Relaxed crystal structures

TlNbSe2 (P-6m2), relaxed in r2SCAN:
{"group": "P-6m2", "cell": {"a": 3.534, "c": 8.545}, "sites": [["Tl", "1a", 0, 0, 0], ["Nb", "1b", 0, 0, 0.5], ["Se", "2h", "1/3", "2/3", 0.3073]]}

LiNbSe2 (P63/mmc), relaxed in r2SCAN:
{"group": "P6_3/mmc", "cell": {"a": 3.524, "c": 13.557}, "sites": [["Li", "2a", 0, 0, 0], ["Nb", "2b", 0, 0, 0.25], ["Se", "4f", "1/3", "2/3", 0.1277]]}

LiTiSe2 (P-3m1), relaxed in r2SCAN:
{"group": "P-3m1", "cell": {"a": 3.676, "c": 6.427}, "sites": [["Ti", "1a", 0, 0, 0], ["Li", "1b", 0, 0, 0.5], ["Se", "2d", "1/3", "2/3", 0.2371]]}

LiYSe2 (R-3m), relaxed in r2SCAN:
{"group": "R-3m", "cell": {"a": 4.063, "c": 19.475}, "sites": [["Y", "3a", 0, 0, 0], ["Li", "3b", 0, 0, 0.5], ["Se", "6c", 0, 0, 0.2494]]}

YScSe2 (R-3m), no spin, relaxed in r2SCAN:
{"group": "R-3m", "cell": {"a": 3.968, "c": 19.458}, "sites": [["Y", "3a", 0, 0, 0], ["Sc", "3b", 0, 0, 0.5], ["Se", "6c", 0, 0, 0.2448]]}

MgZrSe2 (P63/mmc), relaxed in r2SCAN:
{"group": "P6_3/mmc", "cell": {"a": 3.738, "c": 13.397}, "sites": [["Mg", "2a", 0, 0, 0], ["Zr", "2b", 0, 0, 0.25], ["Se", "4f", "1/3", "2/3", 0.1203]]}

MgScSe2 (P-3m1), relaxed in r2SCAN:
{"group": "P-3m1", "cell": {"a": 3.82, "c": 6.52}, "sites": [["Sc", "1a", 0, 0, 0], ["Mg", "1b", 0, 0, 0.5], ["Se", "2d", "1/3", "2/3", 0.2554]]}

NaNbSe2 (P63/mmc), relaxed in r2SCAN:
{"group": "P6_3/mmc", "cell": {"a": 3.566, "c": 14.84}, "sites": [["Na", "2a", 0, 0, 0], ["Nb", "2b", 0, 0, 0.25], ["Se", "4f", "1/3", "2/3", 0.1395]]}

KNbSe2 (P63/mmc), no spin, relaxed in r2SCAN:
{"group": "P6_3/mmc", "cell": {"a": 3.613, "c": 16.233}, "sites": [["K", "2a", 0, 0, 0], ["Nb", "2b", 0, 0, 0.25], ["Se", "4f", "1/3", "2/3", 0.1501]]}

KTaSe2 (P63/mmc), relaxed in r2SCAN:
{"group": "P6_3/mmc", "cell": {"a": 3.584, "c": 16.271}, "sites": [["K", "2a", 0, 0, 0], ["Ta", "2b", 0, 0, 0.25], ["Se", "4f", "1/3", "2/3", 0.1503]]}

ScNbSe2 (P63/mmc), no spin, relaxed in r2SCAN:
{"group": "P6_3/mmc", "cell": {"a": 3.48, "c": 14.303}, "sites": [["Sc", "2a", 0, 0, 0], ["Nb", "2b", 0, 0, 0.25], ["Se", "4f", "1/3", "2/3", 0.1279]]}

NiCoSe2 (P-3m1), relaxed in r2SCAN:
{"group": "P-3m1", "cell": {"a": 3.705, "c": 5.584}, "sites": [["Co", "1a", 0, 0, 0], ["Ni", "1b", 0, 0, 0.5], ["Se", "2d", "1/3", "2/3", 0.2548]]}

NiCoSe2 (P-3m1), no spin, relaxed in r2SCAN:
{"group": "P-3m1", "cell": {"a": 3.588, "c": 5.32}, "sites": [["Co", "1a", 0, 0, 0], ["Ni", "1b", 0, 0, 0.5], ["Se", "2d", "1/3", "2/3", 0.2382]]}

NaTaSe2 (P63/mmc), relaxed in r2SCAN:
{"group": "P6_3/mmc", "cell": {"a": 3.539, "c": 14.882}, "sites": [["Na", "2a", 0, 0, 0], ["Ta", "2b", 0, 0, 0.25], ["Se", "4f", "1/3", "2/3", 0.1398]]}
